Relaxed surfaces of SnSc3Ru4 (P4/mmm)

Miller indices refer to the conventional cell with roughly a = 4.5 Å, c = 6.4 Å. A slab's termination, or an adsorbate's site, needn't be the most stable one. Unless it was free, the lattice is the bulk crystal's, which may come from another functional.

A (100) slab (12 Ru, 9 Sc and 3 Sn atoms), relaxed in r2SCAN with the first 8 atoms held:
24
Lattice="4.5142 0 0 0 6.3878 0 0 0 26.1855" pbc="T T F"
Sn 0 0 11.964
Ru 2.257 1.591 11.964
Sc 0 3.194 11.964
Ru 2.257 4.797 11.964
Sc 2.257 0 14.221
Ru 0 1.591 14.221
Sc 2.257 3.194 14.221
Ru 0 4.797 14.221
Sn 0 0 7.406
Sc 0 3.194 7.451
Ru 2.257 1.526 7.562
Ru 2.257 4.862 7.562
Sc 2.257 0 9.731
Ru 0 1.615 9.701
Sc 2.257 3.194 9.712
Ru 0 4.773 9.701
Sn 0 0 16.457
Ru 2.257 1.604 16.505
Sc 0 3.194 16.467
Ru 2.257 4.784 16.505
Sc 2.257 0 18.658
Ru 0 1.672 18.652
Sc 2.257 3.194 18.729
Ru 0 4.716 18.652

A (112) slab (20 Ru, 15 Sc and 5 Sn atoms), relaxed in r2SCAN:
40
Lattice="6.384 0 0 0 9.0311 0 0 0 23.9391" pbc="T T F"
Sn 0 4.733 7.332
Sc 3.192 0.27 7.443
Sc 3.192 4.361 7.527
Ru 1.831 6.809 7.532
Ru 4.553 6.809 7.532
Sc 0 8.939 7.463
Ru 1.371 2.287 7.59
Ru 5.013 2.287 7.59
Sn 3.192 2.251 9.745
Ru 1.592 4.506 9.697
Ru 4.792 4.506 9.697
Sc 0 6.764 9.686
Ru 1.596 9.027 9.663
Ru 4.788 9.027 9.663
Sc 0 2.244 9.798
Sc 3.192 6.77 9.764
Sn 0 0.005 11.97
Sc 3.192 0.005 11.97
Ru 1.593 2.264 11.984
Ru 4.791 2.264 11.984
Sc 0 4.521 11.97
Sc 3.192 4.521 11.97
Ru 1.593 6.778 11.955
Ru 4.791 6.778 11.955
Sc 0 6.798 14.141
Sc 3.192 2.271 14.175
Ru 1.592 4.536 14.242
Ru 4.792 4.536 14.242
Sn 3.192 6.791 14.194
Ru 1.596 0.015 14.276
Ru 4.788 0.015 14.276
Sc 0 2.278 14.253
Ru 1.371 6.754 16.349
Ru 5.013 6.754 16.349
Ru 1.831 2.233 16.407
Ru 4.553 2.233 16.407
Sc 3.192 4.68 16.412
Sc 0 0.102 16.476
Sc 3.192 8.772 16.496
Sn 0 4.308 16.607

A (001) slab (8 Ru, 6 Sc and 2 Sn atoms), relaxed in r2SCAN with the first 8 atoms held:
16
Lattice="4.5142 0 0 0 4.5142 0 0 0 26.0844" pbc="T T F"
Sc 0 0 10.644
Sc 2.257 2.257 10.644
Ru 2.257 0 12.247
Ru 0 2.257 12.247
Sn 0 0 13.838
Sc 2.257 2.257 13.838
Ru 2.257 0 15.429
Ru 0 2.257 15.429
Sn 0 0 7.497
Sc 2.257 2.258 7.508
Ru 2.257 0.001 8.972
Ru 0 2.257 8.972
Sc 2.257 2.323 16.981
Sc 0 4.453 16.969
Ru 2.257 0.451 18.573
Ru 0 1.79 18.576

A (103) slab (24 Ru, 18 Sc and 6 Sn atoms), relaxed in r2SCAN with the first 18 atoms held:
48
Lattice="4.5142 0 0 0 14.9735 0 0 0 26.465" pbc="T T F"
Ru 0 0.005 11.312
Ru 2.257 7.487 11.302
Sn 0 2.725 11.788
Sc 2.257 10.212 11.788
Ru 0 5.445 12.264
Ru 2.257 12.937 12.275
Sc 2.257 0.684 12.751
Sc 0 8.17 12.751
Ru 2.257 3.404 13.227
Ru 0 10.896 13.238
Sc 2.257 6.129 13.714
Sn 0 13.616 13.714
Ru 0 1.363 14.19
Ru 2.257 8.854 14.201
Sc 0 4.088 14.677
Sc 2.257 11.574 14.677
Ru 0 6.813 15.163
Ru 2.257 14.295 15.153
Ru 2.257 13.243 7.541
Sn 0 10.887 7.918
Sc 2.257 3.598 7.988
Ru 0 13.496 8.435
Ru 2.257 5.927 8.604
Sc 2.257 8.777 8.937
Sc 0 1.357 8.959
Ru 0 4.114 9.331
Ru 2.257 11.582 9.328
Sn 0 6.809 9.866
Sc 2.257 14.358 9.944
Ru 2.257 2.087 10.251
Ru 0 9.523 10.26
Sc 2.257 4.753 10.889
Sc 0 12.238 10.877
Sc 2.257 2.08 15.563
Sn 0 9.527 15.577
Ru 2.257 4.723 16.195
Ru 0 12.24 16.211
Sc 0 14.92 16.486
Sc 2.257 7.523 16.638
Ru 2.257 10.266 17.112
Ru 0 2.698 17.197
Sn 0 5.454 17.539
Sc 2.257 12.982 17.553
Ru 0 8.17 17.863
Ru 2.257 0.893 18.03
Sc 0 10.652 18.408
Sc 2.257 3.433 18.505
Ru 0 0.98 18.917

A (113) slab (48 Ru, 36 Sc and 12 Sn atoms), relaxed in r2SCAN:
96
Lattice="6.384 0 0 0 23.0221 0 0 0 25.528" pbc="T T F"
Sn 0 0.182 7.477
Sc 3.192 0.17 7.565
Ru 1.646 2.253 7.977
Ru 4.738 2.253 7.977
Sc 0 4.398 8.34
Sc 3.192 4.602 8.324
Ru 1.914 13.35 8.259
Ru 4.47 13.35 8.259
Sc 0 15.972 8.433
Sc 3.192 15.87 8.463
Ru 1.37 6.697 8.862
Ru 5.014 6.697 8.862
Ru 1.728 18.034 8.902
Ru 4.656 18.034 8.902
Sc 3.192 8.766 9.159
Sn 0 9.13 9.157
Sc 0 20.246 9.182
Sn 3.192 20.351 9.192
Ru 1.776 11.216 9.569
Ru 4.608 11.216 9.569
Ru 1.601 22.539 9.568
Ru 4.783 22.539 9.568
Sc 0 1.795 10.092
Sc 3.192 1.805 10.133
Sc 0 13.275 10.194
Sc 3.192 13.367 10.449
Ru 1.615 4.034 10.477
Ru 4.769 4.034 10.477
Ru 1.573 15.475 10.576
Ru 4.811 15.475 10.576
Sn 3.192 6.242 10.918
Sc 0 6.22 11.013
Sn 0 17.705 11.033
Sc 3.192 17.695 11.089
Ru 1.603 8.44 11.388
Ru 4.781 8.44 11.388
Ru 1.587 19.917 11.42
Ru 4.797 19.917 11.42
Sc 0 10.61 11.849
Sc 0 22.107 11.825
Sc 3.192 10.582 11.895
Sc 3.192 22.113 11.852
Ru 1.605 1.315 12.286
Ru 4.779 1.315 12.286
Ru 1.556 12.807 12.41
Ru 4.828 12.807 12.41
Sn 0 3.524 12.654
Sc 3.192 3.548 12.707
Sc 0 15.052 12.821
Sn 3.192 15.077 12.874
Ru 1.636 5.794 13.118
Ru 4.748 5.794 13.118
Ru 1.587 17.286 13.242
Ru 4.797 17.286 13.242
Sc 0 8.019 13.633
Sc 3.192 7.99 13.679
Sc 0 19.51 13.676
Sc 3.192 19.515 13.703
Ru 1.589 10.161 14.14
Ru 4.795 10.161 14.14
Ru 1.605 21.706 14.108
Ru 4.779 21.706 14.108
Sc 0 0.905 14.439
Sn 3.192 0.896 14.495
Sc 3.192 12.381 14.515
Sn 0 12.358 14.61
Ru 1.619 3.125 14.952
Ru 4.765 3.125 14.952
Sc 0 5.233 15.079
Ru 1.577 14.567 15.051
Ru 4.807 14.567 15.051
Sc 3.192 5.325 15.334
Sc 0 16.796 15.395
Sc 3.192 16.806 15.436
Ru 1.416 7.384 15.959
Ru 4.968 7.384 15.959
Ru 1.591 19.084 15.96
Ru 4.793 19.084 15.96
Sn 0 21.272 16.336
Sc 3.192 21.377 16.346
Sn 3.192 9.471 16.371
Sc 0 9.834 16.369
Ru 1.464 0.567 16.626
Ru 4.92 0.567 16.626
Ru 1.822 11.904 16.666
Ru 4.562 11.904 16.666
Sc 3.192 2.628 17.095
Sc 0 2.731 17.065
Sc 0 13.998 17.204
Sc 3.192 14.203 17.188
Ru 1.278 5.25 17.269
Ru 5.106 5.25 17.269
Ru 1.546 16.348 17.551
Ru 4.838 16.348 17.551
Sc 0 18.431 17.963
Sn 3.192 18.418 18.051

A (111) slab (32 Ru, 24 Sc and 8 Sn atoms), relaxed in r2SCAN:
64
Lattice="6.384 0 0 0 14.2819 0 0 0 26.3215" pbc="T T F"
Sc 3.192 2.695 7.629
Sc 0 2.788 7.551
Ru 1.625 0.765 8.262
Ru 4.759 0.765 8.262
Ru 1.913 8.232 8.469
Ru 4.471 8.232 8.469
Sn 0 5.91 8.768
Sn 3.192 12.832 8.786
Sc 3.192 5.805 8.93
Sc 0 12.771 8.893
Ru 1.567 3.637 9.463
Ru 4.817 3.637 9.463
Ru 1.838 10.529 9.518
Ru 4.546 10.529 9.518
Sc 0 1.433 10.314
Sc 3.192 1.44 10.351
Sc 0 8.585 10.361
Sc 3.192 8.496 10.662
Ru 1.585 6.416 11.006
Ru 4.799 6.416 11.006
Ru 1.59 13.538 10.961
Ru 4.794 13.538 10.961
Sn 0 11.39 11.626
Sc 0 4.296 11.706
Sn 3.192 4.283 11.71
Sc 3.192 11.442 11.732
Ru 1.599 2.159 12.459
Ru 4.785 2.159 12.459
Ru 1.577 9.3 12.548
Ru 4.807 9.3 12.548
Sc 0 0.036 13.063
Sc 3.192 0.019 13.139
Sc 0 7.128 13.182
Sc 3.192 7.112 13.258
Ru 1.615 12.129 13.774
Ru 4.769 12.129 13.774
Ru 1.593 4.989 13.862
Ru 4.791 4.989 13.862
Sn 0 2.864 14.611
Sc 3.192 2.852 14.616
Sc 0 9.988 14.589
Sn 3.192 10.04 14.695
Ru 1.607 0.732 15.315
Ru 4.777 0.732 15.315
Ru 1.602 7.892 15.361
Ru 4.782 7.892 15.361
Sc 0 12.934 15.66
Sc 0 5.708 15.97
Sc 3.192 5.715 16.007
Sc 3.192 12.845 15.96
Ru 1.354 10.9 16.804
Ru 5.03 10.9 16.804
Ru 1.625 3.511 16.859
Ru 4.759 3.511 16.859
Sc 0 1.343 17.392
Sc 3.192 8.659 17.429
Sn 0 8.598 17.535
Sn 3.192 1.238 17.553
Ru 1.279 13.198 17.853
Ru 5.105 13.198 17.853
Ru 1.567 6.383 18.06
Ru 4.817 6.383 18.06
Sc 0 4.453 18.692
Sc 3.192 4.36 18.771

A (101) slab (12 Ru, 9 Sc and 3 Sn atoms), relaxed in r2SCAN with the first 10 atoms held:
24
Lattice="4.5142 0 0 0 7.8219 0 0 0 25.9662" pbc="T T F"
Ru 0 2.615 11.143
Ru 2.257 6.516 11.137
Sc 0 0.003 12.061
Sc 2.257 3.914 12.061
Ru 2.257 1.312 12.986
Ru 0 5.214 12.98
Sn 0 2.611 13.905
Sc 2.257 6.522 13.905
Ru 0 0.009 14.83
Ru 2.257 3.911 14.823
Ru 2.257 1.213 7.829
Sc 0 2.617 8.418
Sc 2.257 6.525 8.487
Ru 0 0.055 9.277
Ru 2.257 3.86 9.35
Sn 0 5.241 10.22
Sc 2.257 1.301 10.313
Sc 0 5.226 15.609
Sc 2.257 1.288 15.723
Ru 0 2.718 16.721
Ru 2.257 6.413 16.884
Sn 0 0.187 17.549
Sc 2.257 3.849 17.615
Ru 0 5.344 18.033

A (211) slab (48 Ru, 36 Sc and 12 Sn atoms), relaxed in r2SCAN:
96
Lattice="9.0311 0 0 -4.5075 14.9755 0 0 0 26.4498" pbc="T T F"
Sc 2.176 13.11 7.555
Sc -2.149 13.184 7.651
Ru -0.003 5.51 7.948
Ru 4.452 5.83 8.012
Ru 2.229 0.694 8.12
Ru 6.87 0.579 8.175
Sn 6.808 3.299 8.303
Sc 2.296 3.415 8.359
Sn 0.01 10.986 8.417
Sc 4.527 11.075 8.514
Ru 6.758 5.924 8.87
Ru 2.198 5.974 8.859
Ru 4.5 13.649 8.859
Ru 0.049 13.651 8.961
Sc -2.234 8.795 9.301
Sc 4.535 1.345 9.35
Sc 2.231 8.828 9.363
Sc 0.032 1.337 9.469
Ru 0.025 4.082 9.845
Ru 4.523 4.111 9.756
Ru -2.253 11.597 9.752
Ru 2.281 11.588 9.758
Sc -0.012 6.832 10.386
Sn 4.517 6.91 10.399
Sn -2.252 14.309 10.452
Sc 2.28 14.32 10.46
Ru 0.002 9.548 10.701
Ru 4.52 9.595 10.661
Ru 2.281 2.067 10.814
Ru 6.776 2.056 10.835
Sc 2.274 4.714 11.333
Sc 6.766 4.709 11.35
Sc 0.012 12.269 11.335
Sc 4.528 12.297 11.323
Ru -2.244 7.508 11.674
Ru 2.246 7.508 11.682
Ru 4.519 0.025 11.821
Ru 0.005 0.009 11.861
Sc -2.26 10.222 12.205
Sn 2.262 10.22 12.219
Sn 0.005 2.702 12.329
Sc 4.518 2.69 12.299
Ru 0.012 5.438 12.71
Ru 4.505 5.434 12.715
Ru -2.256 12.924 12.777
Ru 2.274 12.931 12.779
Sc 0.002 8.172 13.183
Sc 4.511 8.188 13.181
Sc 2.264 0.658 13.269
Sc 6.773 0.674 13.267
Ru 2.27 3.412 13.735
Ru 6.762 3.408 13.74
Ru -0.007 10.891 13.671
Ru 4.523 10.898 13.672
Sn 6.77 6.144 14.12
Sc 2.257 6.156 14.151
Sn 0.005 13.602 14.23
Sc 4.527 13.6 14.245
Ru -2.261 8.837 14.589
Ru 2.256 8.821 14.629
Ru -0.012 1.338 14.775
Ru 4.529 1.338 14.768
Sc 0.008 4.137 15.1
Sc 4.5 4.132 15.116
Sc -2.261 11.524 15.127
Sc 2.255 11.553 15.115
Ru -0.002 6.79 15.614
Ru 4.494 6.779 15.636
Ru 2.265 14.274 15.749
Ru -2.253 14.226 15.789
Sc -0.013 9.502 15.989
Sn 4.519 9.512 15.998
Sn 2.258 1.936 16.051
Sc 6.787 2.014 16.064
Ru 6.75 4.764 16.605
Ru 2.251 4.736 16.694
Ru -0.014 12.234 16.691
Ru 4.521 12.225 16.697
Sc 6.743 7.509 16.981
Sc 4.543 0.018 17.087
Sc 9.009 0.051 17.149
Sc 2.239 7.501 17.099
Ru 2.218 10.17 17.489
Ru 0.017 2.922 17.58
Ru 4.577 2.872 17.591
Ru -2.233 10.172 17.591
Sc -2.26 12.747 17.936
Sn 2.257 12.836 18.033
Sc 4.478 5.431 18.091
Sn -0.033 5.547 18.146
Ru 4.545 8.152 18.329
Ru -0.095 8.267 18.275
Ru 2.323 3.016 18.438
Ru 6.778 3.336 18.501
Sc 4.416 10.637 18.799
Sc 0.091 10.711 18.895

A (210) slab (24 Ru, 18 Sc and 6 Sn atoms), relaxed in r2SCAN with the first 16 atoms held:
48
Lattice="6.3878 0 0 0 10.094 0 0 0 26.0034" pbc="T T F"
Sn 0 2.019 11.488
Sc 3.194 2.019 11.488
Ru 1.591 7.066 11.488
Ru 4.797 7.066 11.488
Ru 1.591 0 12.497
Ru 4.797 0 12.497
Sc 0 5.047 12.497
Sc 3.194 5.047 12.497
Ru 1.591 3.028 13.506
Ru 4.797 3.028 13.506
Sn 0 8.075 13.506
Sc 3.194 8.075 13.506
Sc 0 1.009 14.516
Sc 3.194 1.009 14.516
Ru 1.591 6.056 14.516
Ru 4.797 6.056 14.516
Sc 3.194 9.802 7.502
Sn 0 9.904 7.49
Ru 1.934 5.362 7.655
Ru 4.453 5.362 7.655
Sc 0 3.086 8.435
Ru 1.587 7.93 8.439
Ru 4.801 7.93 8.439
Sc 3.194 3.016 8.479
Ru 1.598 0.987 9.347
Ru 4.79 0.987 9.347
Sn 0 6.005 9.517
Sc 3.194 6.087 9.672
Ru 1.6 3.981 10.405
Ru 4.788 3.981 10.405
Sc 0 9.065 10.444
Sc 3.194 9.108 10.511
Sn 0 4.042 15.529
Sc 3.194 4.007 15.483
Ru 1.584 9.114 15.578
Ru 4.803 9.114 15.578
Sc 3.194 7.107 16.258
Sc 0 7.07 16.489
Ru 1.575 2.015 16.716
Ru 4.812 2.015 16.716
Ru 1.785 5.198 17.55
Ru 4.603 5.198 17.55
Sc 3.194 9.976 17.581
Sn 0 9.954 17.706
Sc 3.194 3.111 18.429
Sc 0 3.316 18.371
Ru 1.915 7.615 18.377
Ru 4.473 7.615 18.377
